Relaxed surfaces of Sc3Cu3Sb4 (I-43d)

Miller indices refer to the conventional cell with roughly a = 9.1 Å. A slab's termination, or an adsorbate's site, needn't be the most stable one. Unless it was free, the lattice is the bulk crystal's, which may come from another functional.

A (211) slab (18 Cu, 24 Sb and 18 Sc atoms), relaxed in r2SCAN with the first 20 atoms held:
60
Lattice="8.0385 0 0 0 13.1268 0 0 0 25.4469" pbc="T T F"
Sb 7.614 1.039 11.239
Sb 3.595 5.524 11.239
Sc 4.689 2.461 11.366
Sc 0.67 4.102 11.366
Cu 2.01 1.641 11.839
Cu 6.029 4.923 11.839
Sc 2.01 8.204 11.839
Sc 6.029 11.486 11.839
Cu 7.369 9.025 12.313
Cu 3.349 10.666 12.313
Sb 3.595 0 13.039
Sb 7.614 6.563 13.039
Sb 4.935 8.806 13.134
Sb 0.916 10.884 13.134
Cu 6.029 0.82 13.26
Cu 2.01 5.743 13.26
Sb 2.612 3.282 13.734
Sb 6.631 3.282 13.734
Sc 0.67 0.82 14.208
Sc 4.689 5.743 14.208
Sb 4.889 7.581 7.308
Sb 0.87 12.11 7.308
Sc 1.873 9.389 7.926
Sc 5.892 10.301 7.926
Sb 5.293 0.005 8.012
Sb 1.273 6.558 8.012
Cu 7.269 7.982 8.155
Cu 3.25 11.709 8.155
Sc 7.728 1.539 8.417
Sc 3.709 5.024 8.417
Cu 4.906 2.375 8.664
Cu 0.886 4.189 8.664
Sb 2.42 2.248 9.221
Sb 6.439 4.316 9.221
Cu 3.293 7.475 9.459
Cu 7.312 12.215 9.459
Sb 7.908 9.757 9.975
Sb 3.889 9.933 9.975
Sc 5.85 7.465 10.493
Sc 1.831 12.226 10.493
Sb 2.327 7.573 15.013
Sb 6.346 12.117 15.013
Sc 7.326 9.134 15.149
Sc 3.307 10.556 15.149
Sc 4.587 1.712 15.55
Sc 0.568 4.851 15.55
Cu 4.819 8.232 15.622
Cu 0.8 11.459 15.622
Cu 1.861 2.452 16.1
Cu 5.88 4.112 16.1
Sb 2.34 0.066 16.87
Sb 6.359 6.497 16.87
Cu 0.643 7.471 16.897
Cu 4.663 12.219 16.897
Sb 7.461 2.319 17.058
Sb 3.442 4.244 17.058
Sc 3.586 7.043 17.612
Sc 7.605 12.647 17.612
Sb 4.719 9.815 17.723
Sb 0.699 9.876 17.723

A (110) slab (12 Cu, 16 Sb and 12 Sc atoms), relaxed in r2SCAN:
40
Lattice="8.0385 0 0 -2.6795 7.5788 0 0 0 28.0268" pbc="T T F"
Sb 6.538 0.137 7.65
Sb 2.53 2.943 7.958
Cu 4.937 1.986 8.369
Sc 4.571 4.957 8.693
Sc -0.14 2.469 8.894
Cu 1.924 5.262 9.111
Sb -0.608 5.338 9.481
Cu -2.368 7.276 9.686
Sc 3.375 0.465 10.028
Sb 4.893 3.007 10.779
Sb 3.349 6.763 10.771
Cu -0.747 3.485 11.466
Sb 0.784 1.393 11.56
Sc 1.855 4.3 11.71
Sc 5.771 5.674 12.279
Cu 3.185 1.927 12.424
Sb 0.775 7.029 13.004
Sc 5.987 1.403 13.06
Cu 3.167 6.156 13.286
Sb -0.207 3.809 13.976
Sb 3.812 3.809 14.051
Cu -0.852 6.156 14.741
Sc 1.968 1.403 14.966
Sb 4.794 7.029 15.022
Cu 7.204 1.927 15.603
Sc 1.752 5.674 15.748
Sc 5.874 4.3 16.316
Sb 4.803 1.393 16.467
Cu 3.272 3.485 16.561
Sb 0.874 3.007 17.248
Sb -0.67 6.763 17.256
Sc 7.395 0.465 17.999
Cu 1.652 7.276 18.341
Sb 3.412 5.338 18.546
Cu 5.943 5.262 18.916
Sc 3.879 2.469 19.132
Sc 0.552 4.957 19.334
Cu 0.918 1.986 19.658
Sb 6.55 2.943 20.069
Sb 2.519 0.137 20.377

A (211) slab (18 Cu, 24 Sb and 18 Sc atoms), relaxed in r2SCAN with the first 24 atoms held:
60
Lattice="8.0385 0 0 0 13.1268 0 0 0 25.7945" pbc="T T F"
Cu 3.349 7.384 10.766
Cu 7.369 12.306 10.766
Sb 3.952 9.845 11.239
Sb 7.971 9.845 11.239
Sc 6.029 7.384 11.713
Sc 2.01 12.306 11.713
Sb 7.614 1.039 12.534
Sb 3.595 5.524 12.534
Sc 4.689 2.461 12.66
Sc 0.67 4.102 12.66
Cu 2.01 1.641 13.134
Cu 6.029 4.923 13.134
Sc 2.01 8.204 13.134
Sc 6.029 11.486 13.134
Cu 7.369 9.025 13.608
Cu 3.349 10.666 13.608
Sb 3.595 0 14.334
Sb 7.614 6.563 14.334
Sb 4.935 8.806 14.429
Sb 0.916 10.884 14.429
Cu 6.029 0.82 14.555
Cu 2.01 5.743 14.555
Sb 2.612 3.282 15.029
Sb 6.631 3.282 15.029
Sb 5.168 3.013 7.403
Sb 1.148 3.55 7.403
Sc 2.872 1.313 8.125
Sc 6.892 5.251 8.125
Sb 4.88 7.571 8.553
Sb 0.861 12.119 8.553
Sc 1.922 9.243 9.179
Sc 5.942 10.448 9.179
Sc 7.472 1.703 9.278
Sc 3.453 4.861 9.278
Cu 7.287 8.112 9.281
Cu 3.267 11.578 9.281
Cu 4.718 2.457 9.88
Cu 0.699 4.106 9.88
Sb 0.948 6.587 10.341
Sb 4.967 13.103 10.341
Sb 2.269 2.318 10.724
Sb 6.288 4.246 10.724
Sc 0.629 0.822 15.534
Sc 4.648 5.742 15.534
Sc 7.539 8.804 16.304
Sc 3.52 10.886 16.304
Sb 2.414 7.724 16.418
Sb 6.433 11.966 16.418
Sc 4.516 1.828 16.799
Sc 0.497 4.735 16.799
Cu 4.908 8.171 16.905
Cu 0.889 11.519 16.905
Cu 1.784 2.318 17.475
Cu 5.803 4.245 17.475
Cu 0.701 7.095 18.11
Cu 4.721 12.595 18.11
Sb 7.347 2.296 18.213
Sb 3.327 4.267 18.213
Sb 6.3 6.651 18.354
Sb 2.281 13.039 18.354

A (310) slab (24 Cu, 32 Sb and 24 Sc atoms), relaxed in r2SCAN with the first 32 atoms held:
80
Lattice="9.282 0 0 -4.641 14.6762 0 0 0 26.3718" pbc="T T F"
Sc -2.321 7.705 11.486
Sc 0 11.374 11.486
Sb 0.735 2.006 11.584
Sb 3.906 6.873 11.657
Sb 1.586 14.212 11.657
Sc 1.16 5.137 11.853
Cu 5.801 5.137 11.853
Sb 3.906 3.4 12.048
Sb -3.055 10.738 12.048
Sb 0.735 8.267 12.122
Sc 6.962 2.568 12.22
Sc 4.641 13.575 12.22
Cu 4.641 1.101 12.954
Cu 2.321 12.108 12.954
Sb -1.586 13.747 13.051
Cu -1.16 9.54 13.32
Sc 3.481 9.54 13.32
Sb -1.586 5.332 13.59
Cu 0 3.302 13.687
Cu 2.321 6.971 13.687
Sc 2.321 1.835 14.421
Sc 4.641 5.504 14.421
Sb 0.735 10.812 14.519
Sb 8.547 1.003 14.593
Sb 6.227 8.341 14.593
Cu -3.481 13.942 14.788
Sc 1.16 13.942 14.788
Sb 1.586 4.867 14.984
Sb 3.906 12.206 14.984
Sb 5.376 2.397 15.057
Sc 0 7.705 15.155
Sc -2.321 11.374 15.155
Cu 6.051 4.888 7.55
Sb 4.208 9.021 7.565
Cu 4.02 6.384 7.687
Sb 2.163 1.473 7.882
Cu 4.475 0.357 8.03
Sc 6.384 7.441 8.449
Sb 6.307 1.991 8.598
Sb 1.684 5.368 8.6
Sb -0.707 12.619 8.552
Sb -0.608 9.088 8.74
Sc -0.154 2.961 8.836
Sc -3.082 10.798 9.006
Sc 2.075 13.573 8.951
Cu 1.115 10.901 9.067
Sb -4.116 13.934 9.053
Sc 4.544 4.446 9.451
Sc 2.242 8.268 9.542
Sb 7.504 5.082 9.943
Cu 2.268 3.205 9.953
Cu -0.02 6.89 10.001
Cu 8.079 0.809 10.337
Cu 4.809 9.023 10.438
Sc 3.458 0.696 10.495
Sb 3.144 11.123 10.585
Cu -2.331 12.872 10.688
Cu 6.948 6.275 15.939
Cu 4.697 9.943 15.907
Sb 3.097 7.933 16.036
Sc 7.851 3.765 16.097
Cu 3.484 3.648 16.289
Cu -0.06 12.248 16.575
Cu 7.092 1.127 16.772
Sb -1.94 13.979 16.782
Cu 0.261 1.723 16.924
Sc 2.212 10.759 17.071
Cu 1.044 8.205 17.503
Sc 4.512 13.444 17.473
Sb 5.2 5.227 17.559
Sc 6.364 8.377 17.641
Sc 4.521 1.289 17.72
Sc 2.14 5.592 17.66
Sb -0.617 10.059 17.832
Sb -0.681 6.399 18.033
Sb 1.642 13.653 17.993
Sb 2.082 2.735 18.367
Cu -0.159 3.902 18.45
Sb 4.941 10.786 18.365
Sb 6.744 2.952 18.758

A (100) slab (36 Cu, 48 Sb and 36 Sc atoms), relaxed in r2SCAN with the first 52 atoms held:
120
Lattice="9.282 0 0 0 18.5641 0 0 0 28.8231" pbc="T T F"
Sb 3.906 0.735 11.665
Sb 0.735 8.547 11.665
Sb 3.906 10.017 11.665
Sb 0.735 17.829 11.665
Sc 6.962 0 12.091
Cu 2.321 4.641 12.091
Sc 6.962 9.282 12.091
Cu 2.321 13.923 12.091
Sb 7.696 3.055 12.517
Sb 6.227 6.227 12.517
Sb 7.696 12.337 12.517
Sb 6.227 15.509 12.517
Cu 0 1.16 13.251
Sc 4.641 3.481 13.251
Sc 0 5.801 13.251
Cu 4.641 8.122 13.251
Cu 0 10.442 13.251
Sc 4.641 12.763 13.251
Sc 0 15.083 13.251
Cu 4.641 17.404 13.251
Sb 1.586 3.055 13.986
Sb 3.055 6.227 13.986
Sb 1.586 12.337 13.986
Sb 3.055 15.509 13.986
Sc 2.321 0 14.412
Cu 6.962 4.641 14.412
Sc 2.321 9.282 14.412
Cu 6.962 13.923 14.412
Sb 5.376 0.735 14.837
Sb 8.547 8.547 14.837
Sb 5.376 10.017 14.837
Sb 8.547 17.829 14.837
Cu 3.481 2.321 15.572
Sc 8.122 2.321 15.572
Cu 1.16 6.962 15.572
Sc 5.801 6.962 15.572
Cu 3.481 11.603 15.572
Sc 8.122 11.603 15.572
Cu 1.16 16.244 15.572
Sc 5.801 16.244 15.572
Sb 5.376 3.906 16.306
Sb 8.547 5.376 16.306
Sb 5.376 13.188 16.306
Sb 8.547 14.658 16.306
Cu 6.962 0 16.732
Sc 2.321 4.641 16.732
Cu 6.962 9.282 16.732
Sc 2.321 13.923 16.732
Sb 1.586 1.586 17.158
Sb 3.055 7.696 17.158
Sb 1.586 10.868 17.158
Sb 3.055 16.978 17.158
Cu 6.723 0.151 7.356
Sb 1.882 10.897 7.799
Sb 3.041 16.821 7.752
Sb 1.506 1.539 7.909
Sb 6.713 2.57 8.094
Sc 2.384 13.982 8.131
Sb 2.096 6.974 8.311
Sc 4.353 0.823 8.723
Sb 7.21 11.295 8.698
Cu 4.447 5.956 8.76
Sc 9.064 8.978 8.76
Sc 4.702 9.961 8.811
Cu 4.711 15.207 8.827
Sb 6.418 7.564 8.912
Cu 0.109 12.453 8.858
Cu 9.06 3.152 8.981
Sb 6.529 16.868 9.044
Sc 8.562 0.44 9.271
Cu 2.322 9.168 9.735
Cu 2.149 18.36 9.669
Sc 6.804 4.753 10.045
Sc 6.984 13.935 10.105
Sb 3.959 3.86 10.188
Sb 0.577 5.262 10.18
Sb 0.627 14.575 10.23
Sb 4.066 13.207 10.254
Cu 5.936 2.2 10.747
Sc 1.527 2.309 10.947
Cu 8.09 7.049 10.889
Cu 5.856 11.502 10.916
Sc 3.399 16.276 10.947
Cu 8.141 16.322 10.941
Sc 3.509 6.947 11.028
Sc 1.419 11.546 11.018
Sc 4.657 0.834 17.847
Sc 0.032 8.348 17.81
Cu 4.58 15.093 17.793
Cu 0.053 3.446 17.856
Sc 4.627 10.283 17.859
Sc 0.003 17.55 17.937
Cu 4.536 5.743 17.994
Cu 0.102 12.883 18.116
Sb 6.313 7.575 18.536
Sb 7.622 11.014 18.487
Sb 7.656 1.604 18.685
Sc 7.039 4.594 18.705
Sc 6.748 13.864 18.7
Sb 6.341 16.843 18.657
Cu 2.228 0.062 19.119
Cu 2.34 9.273 19.079
Cu 1.368 14.571 19.68
Cu 5.511 2.456 19.843
Sc 2.582 2.913 19.805
Sb 3.844 13.631 19.835
Sb 0.535 4.907 19.916
Cu 8.403 6.963 19.921
Cu 8.346 15.724 19.86
Cu 5.531 11.681 19.984
Sc 2.708 6.852 20.127
Sc 3.741 16.547 20.06
Sc 1.718 11.581 20.201
Sb 4.706 4.797 20.46
Sc 6.983 9.354 20.635
Sb 1.02 16.991 20.741
Sb 8.661 13.307 20.806
Sb 3.931 0.751 20.921
Sb 0.603 8.738 21.025
Sb 4.045 9.84 21.018

A (100) slab (36 Cu, 48 Sb and 36 Sc atoms), relaxed in r2SCAN with the first 52 atoms held:
120
Lattice="9.282 0 0 0 18.5641 0 0 0 28.8231" pbc="T T F"
Sb 3.906 0.735 11.665
Sb 0.735 8.547 11.665
Sb 3.906 10.017 11.665
Sb 0.735 17.829 11.665
Sc 6.962 0 12.091
Cu 2.321 4.641 12.091
Sc 6.962 9.282 12.091
Cu 2.321 13.923 12.091
Sb 7.696 3.055 12.517
Sb 6.227 6.227 12.517
Sb 7.696 12.337 12.517
Sb 6.227 15.509 12.517
Cu 0 1.16 13.251
Sc 4.641 3.481 13.251
Sc 0 5.801 13.251
Cu 4.641 8.122 13.251
Cu 0 10.442 13.251
Sc 4.641 12.763 13.251
Sc 0 15.083 13.251
Cu 4.641 17.404 13.251
Sb 1.586 3.055 13.986
Sb 3.055 6.227 13.986
Sb 1.586 12.337 13.986
Sb 3.055 15.509 13.986
Sc 2.321 0 14.412
Cu 6.962 4.641 14.412
Sc 2.321 9.282 14.412
Cu 6.962 13.923 14.412
Sb 5.376 0.735 14.837
Sb 8.547 8.547 14.837
Sb 5.376 10.017 14.837
Sb 8.547 17.829 14.837
Cu 3.481 2.321 15.572
Sc 8.122 2.321 15.572
Cu 1.16 6.962 15.572
Sc 5.801 6.962 15.572
Cu 3.481 11.603 15.572
Sc 8.122 11.603 15.572
Cu 1.16 16.244 15.572
Sc 5.801 16.244 15.572
Sb 5.376 3.906 16.306
Sb 8.547 5.376 16.306
Sb 5.376 13.188 16.306
Sb 8.547 14.658 16.306
Cu 6.962 0 16.732
Sc 2.321 4.641 16.732
Cu 6.962 9.282 16.732
Sc 2.321 13.923 16.732
Sb 1.586 1.586 17.158
Sb 3.055 7.696 17.158
Sb 1.586 10.868 17.158
Sb 3.055 16.978 17.158
Sb 1.495 1.646 7.833
Sb 1.993 10.959 7.817
Sb 3.495 17.049 7.969
Sb 7.521 15.868 8.131
Sc 2.567 14.057 8.207
Sb 2.104 6.965 8.29
Cu 5.963 17.853 8.401
Sc 4.145 1.421 8.719
Sc 9.123 8.908 8.75
Sb 6.935 1.721 8.78
Cu 4.444 6.024 8.77
Sb 6.493 7.476 8.836
Sc 4.781 9.88 8.822
Sb 7.337 11.188 8.775
Cu 0.196 12.53 8.784
Sc 8.952 18.273 8.791
Cu 9.045 3.106 8.961
Cu 5.134 15.431 9.041
Cu 2.34 9.181 9.726
Cu 2.235 18.496 9.711
Sc 6.798 4.665 10.066
Sc 7.155 13.8 10.1
Sb 3.934 3.958 10.204
Sb 0.537 5.233 10.155
Sb 4.18 13.326 10.294
Sb 0.716 14.589 10.267
Cu 8.082 16.304 10.787
Cu 8.085 7.028 10.882
Cu 5.858 11.476 10.908
Sc 1.433 2.293 10.962
Cu 5.777 2.299 11.01
Sc 1.363 11.544 11.018
Sc 3.302 16.289 10.989
Sc 3.451 6.978 11.064
Sc 0.032 8.352 17.814
Cu 4.58 15.092 17.791
Sc 4.657 0.833 17.852
Cu 0.053 3.447 17.855
Sc 4.629 10.285 17.864
Sc 0.003 17.551 17.943
Cu 4.537 5.74 17.996
Cu 0.104 12.885 18.117
Sb 6.312 7.578 18.538
Sb 7.629 11.01 18.488
Sb 7.658 1.604 18.684
Sc 7.042 4.6 18.71
Sc 6.746 13.858 18.701
Sb 6.341 16.842 18.653
Cu 2.228 0.064 19.119
Cu 2.343 9.275 19.079
Cu 1.369 14.572 19.675
Cu 5.512 2.458 19.84
Sc 2.589 2.922 19.805
Sb 3.845 13.626 19.83
Sb 0.539 4.91 19.913
Cu 8.4 6.965 19.924
Cu 8.346 15.723 19.854
Cu 5.541 11.681 19.989
Sc 2.716 6.853 20.125
Sc 3.741 16.546 20.059
Sc 1.712 11.583 20.197
Sb 4.717 4.8 20.467
Sc 6.983 9.353 20.641
Sb 1.018 16.992 20.741
Sb 8.659 13.311 20.807
Sb 3.932 0.753 20.919
Sb 0.606 8.734 21.025
Sb 4.045 9.842 21.017

A (411) slab (30 Cu, 40 Sb and 30 Sc atoms), relaxed in r2SCAN with the first 40 atoms held:
100
Lattice="13.1268 0 0 -6.5634 13.9231 0 0 0 26.8779" pbc="T T F"
Sb 0 10.017 11.369
Cu 4.102 6.188 11.698
Sc -0.82 13.15 11.698
Sb 7.602 1.792 11.826
Sb 4.321 8.753 11.826
Sb -3.282 11.152 11.771
Cu -1.641 3.481 11.971
Sc 4.923 3.481 11.971
Sc 10.666 0.774 12.245
Cu -0.82 7.735 12.245
Sb 6.563 6.149 12.463
Cu 2.461 2.321 12.792
Sc 7.384 9.282 12.792
Sb 2.243 4.886 12.919
Sb -3.282 7.284 12.865
Sb 5.524 11.847 12.919
Sc -4.923 13.536 13.065
Cu 1.641 13.536 13.065
Cu 7.384 3.868 13.339
Sc 2.461 10.829 13.339
Sb 0 2.282 13.557
Sc -0.82 5.415 13.886
Cu -2.461 12.376 13.886
Sb 4.321 1.018 14.013
Sb 9.845 3.417 13.958
Sb 1.039 7.98 14.013
Sc -1.641 9.669 14.159
Cu 4.923 9.669 14.159
Cu 12.306 0 14.433
Sc 4.102 6.962 14.433
Sb 0 12.337 14.651
Sc 7.384 1.547 14.979
Cu 9.025 8.509 14.979
Sb 5.524 4.112 15.107
Sb -4.321 11.074 15.107
Sb 3.282 13.472 15.052
Cu 1.641 5.801 15.253
Sc 8.204 5.801 15.253
Sc 2.461 3.094 15.526
Cu 0.82 10.056 15.526
Sb 1.816 3.604 7.697
Sc 4.073 1.944 8.02
Sb -1.014 13.343 8.355
Sb 8.935 6.514 8.612
Cu 1.569 1.27 8.697
Sb 6.159 3.671 8.799
Cu 8.715 3.955 8.822
Sb 3.253 7.271 8.95
Sc 8.111 1.122 9.157
Cu 3.745 4.722 9.235
Cu 1.298 5.518 9.259
Sc -3.878 12.582 9.319
Sb 10.802 2.57 9.475
Sc 6.123 6.62 9.473
Sb 7.561 9.611 9.513
Cu 10.64 0.021 9.662
Cu -1.512 11.306 9.795
Sb 6.537 13.681 9.861
Cu 5.665 1.466 10.153
Sc -2.639 8.533 10.238
Sc 4.99 11.105 10.18
Sc 0.659 3.068 10.522
Sb -0.909 5.735 10.642
Cu 2.432 9.92 10.6
Sb 2.253 12.497 10.579
Sb 3.227 1.102 10.746
Cu 8.171 7.47 10.912
Cu 7.419 11.625 11.201
Sc 9.2 4.832 11.251
Sc 1.602 7.342 11.288
Sb 6.604 8.357 15.654
Cu 10.655 4.717 16.029
Sc 5.89 11.542 15.979
Sc 11.383 2.068 16.212
Sb 0.866 0.219 16.317
Sb 3.265 9.822 16.275
Cu 4.881 1.928 16.351
Sb -2.369 7.23 16.389
Sc -2.531 13.308 16.523
Cu 5.793 6.131 16.638
Sb -0.065 4.633 16.907
Sc 0.552 7.581 16.937
Cu 9.034 0.977 17.082
Sc 1.618 12.285 17.221
Sb 8.857 3.532 17.423
Sb 3.297 5.886 17.352
Cu -4.781 11.974 17.481
Cu 0.88 2.399 17.587
Sc -3.526 9.589 17.551
Sb -0.647 10.177 17.752
Sc 4.99 8.282 17.92
Sb 6.619 0.815 17.951
Sc 6.029 3.749 17.958
Cu 4.463 11.247 18.146
Sb 3.302 2.241 18.429
Cu -1.04 12.524 18.6
Sb 3.925 13.623 18.763
Sb 6.816 10.403 18.973
Sc 6.681 13.231 19.088
Sb -3.413 13.285 19.353

A (321) slab (30 Cu, 40 Sb and 30 Sc atoms), relaxed in r2SCAN with the first 36 atoms held:
100
Lattice="8.0385 0 0 -2.6795 20.0515 0 0 0 27.3037" pbc="T T F"
Sb -1.764 15.456 11.709
Cu 6.029 2.685 11.791
Sc 2.01 10.205 11.791
Sb 0.916 17.676 12.039
Sc 2.01 5.908 12.411
Cu 3.349 18.44 12.411
Sb -0.424 11.875 12.949
Cu -0.67 6.624 13.032
Sc 6.029 9.131 13.032
Sb 2.612 0.716 13.342
Sb 6.631 0.716 13.342
Cu 2.01 3.223 13.342
Sb -0.424 4.07 13.279
Cu 3.349 8.235 13.342
Sc 4.689 13.248 13.342
Sc -2.01 18.261 13.342
Cu 2.01 12.353 13.652
Sc 0.67 14.86 13.652
Sb 4.935 6.254 13.797
Sb 3.595 16.28 13.797
Sb 0.916 8.295 14.189
Sc 4.689 3.044 14.272
Cu -2.01 15.576 14.272
Sb 3.595 10.515 14.52
Cu 6.029 11.279 14.892
Sc 2.01 18.798 14.892
Sb 2.255 4.714 15.43
Sc 0.67 1.969 15.512
Cu -0.67 19.514 15.512
Cu 6.029 1.074 15.822
Sc -0.67 6.087 15.822
Sc 0.67 11.1 15.822
Sb -1.407 13.606 15.822
Sb 2.612 13.606 15.822
Cu 2.01 16.113 15.822
Sb -0.424 16.96 15.76
Sb 4.869 6.138 7.859
Sb 2.456 18.33 7.925
Sc 7.456 0.048 8.183
Sb 1.241 5.001 8.235
Sb 5.065 14.781 8.184
Cu 4.834 0.771 8.304
Sb 0.953 14.951 8.317
Sc 3.637 3.419 8.437
Cu 4.806 17.289 8.455
Sb 2.334 0.543 8.63
Cu 0.824 2.57 8.611
Sb 0.862 10.562 8.637
Cu -0.786 6.385 8.744
Sc 1.972 7.751 8.675
Sc 2.888 12.808 8.68
Sc 5.829 8.76 8.98
Sc -0.232 17.424 9.136
Sb 6.39 2.612 9.175
Cu 3.298 9.977 9.265
Cu 3.237 5.613 9.913
Sc -0.611 13.072 10.068
Sc 3.288 16.238 10.447
Cu 4.715 13.81 10.558
Sb 5.069 18.805 10.582
Sb 4.981 11.245 10.655
Sb -0.1 7.77 10.834
Cu -0.63 10.315 10.827
Sc 4.72 0.346 10.919
Sc 5.822 5.454 10.938
Sb 3.844 7.911 10.894
Cu 0.666 15.411 10.862
Cu -0.579 19.532 11.086
Sc 0.578 1.746 11.285
Sb 3.536 3.433 11.33
Sb 2.266 13.474 11.402
Sc 3.299 7.701 16.049
Cu 4.661 5.23 16.228
Sb 4.969 19.185 16.267
Sb 6.345 9.109 16.371
Sb 3.627 1.063 16.577
Cu 0.779 8.343 16.745
Sc 4.632 15.848 16.815
Sb 6.26 3.39 17.054
Sc 4.61 11.788 17.338
Cu 0.645 4.07 17.466
Sc 0.551 14.776 17.866
Sc 3.284 3.521 18.026
Cu 1.842 12.313 17.963
Sb 2.395 17.722 18.013
Sc -0.535 18.85 18.137
Cu 4.68 8.802 18.226
Sb 2.39 9.871 18.248
Sc 6.197 0.684 18.436
Cu 5.871 14.057 18.438
Sb 1.068 6.438 18.512
Sb 4.064 6.332 18.606
Cu 4.887 18.024 18.55
Sb 0.953 1.796 18.95
Sc -0.297 9.335 18.957
Sb -0.571 12.119 18.98
Sb 3.388 14 19.136
Cu 3.488 1.029 19.186
Cu 0.671 16.876 19.593
Sb -1.747 16.301 19.73

A (111) slab (24 Cu, 32 Sb and 24 Sc atoms), relaxed in r2SCAN with the first 33 atoms held:
80
Lattice="13.1268 0 0 6.5634 11.3681 0 0 0 24.8808" pbc="T T F"
Sb 14.166 3.19 10.375
Sb 8.806 8.874 10.375
Sb 16.408 10.673 10.375
Sb 13.127 7.579 10.732
Sc 2.461 0.474 11.469
Cu 4.923 1.895 11.469
Sc 11.486 1.895 11.469
Cu 9.025 3.316 11.469
Cu 5.743 6.158 11.469
Sc 5.743 9 11.469
Sb 10.884 5.084 11.715
Sb 16.408 6.884 11.715
Sb 12.088 10.768 11.715
Sb 6.563 3.789 12.072
Cu 13.947 2.368 12.809
Sc 13.947 5.21 12.809
Sc 10.666 8.052 12.809
Cu 8.204 9.473 12.809
Sc 14.768 9.473 12.809
Cu 17.229 10.894 12.809
Sb 8.806 1.295 13.055
Sb 3.282 3.094 13.055
Sb 7.602 6.979 13.055
Sb 0 0 13.412
Sc 5.743 1.421 14.149
Sc 9.025 4.263 14.149
Sc 4.923 5.684 14.149
Cu 11.486 5.684 14.149
Cu 15.588 7.105 14.149
Cu 12.306 9.947 14.149
Sb 12.088 3.19 14.394
Sb 17.447 8.874 14.394
Sb 9.845 10.673 14.394
Sb 14.953 5.469 7.451
Sb 10.386 7.052 7.451
Sb 14.041 10.216 7.451
Sb 0 0 7.572
Cu 6.607 1.217 7.691
Cu 4.313 5.038 7.691
Cu 8.77 5.114 7.691
Sc 10.002 0.378 7.817
Sc 1.89 2.517 7.817
Sc 7.798 8.473 7.817
Sb 6.563 3.789 7.892
Cu 12.336 2.167 8.777
Cu 18.209 9.6 8.777
Cu 8.835 10.97 8.777
Sb 4.217 1.307 8.899
Sb 9.886 2.999 8.899
Sb 5.586 7.062 8.899
Sc 12.18 5.136 8.958
Sc 15.716 7.98 8.958
Sc 11.485 9.62 8.958
Cu 14.758 5.652 10.082
Cu 10.642 7.13 10.082
Cu 13.98 9.955 10.082
Sc 7.408 1.472 10.188
Sc 4.134 4.217 10.188
Sc 8.148 5.68 10.188
Sb 13.127 7.579 14.87
Sc 10.732 0.617 15.396
Sc 1.731 1.766 15.396
Sc 7.227 8.986 15.396
Cu 8.247 1.903 15.592
Cu 4.088 3.275 15.592
Cu 7.355 6.19 15.592
Sb 15.315 5.077 15.91
Sb 9.866 6.935 15.91
Sb 14.199 10.725 15.91
Sb 6.563 3.789 15.996
Sc 12.078 5.082 16.581
Sc 15.814 7.919 16.581
Sc 11.489 9.736 16.581
Cu 12.42 2.222 16.752
Cu 18.12 9.645 16.752
Cu 8.841 10.87 16.752
Sb 4.218 1.181 17.149
Sb 9.995 3.063 17.149
Sb 5.477 7.125 17.149
Sb 0 0 17.668
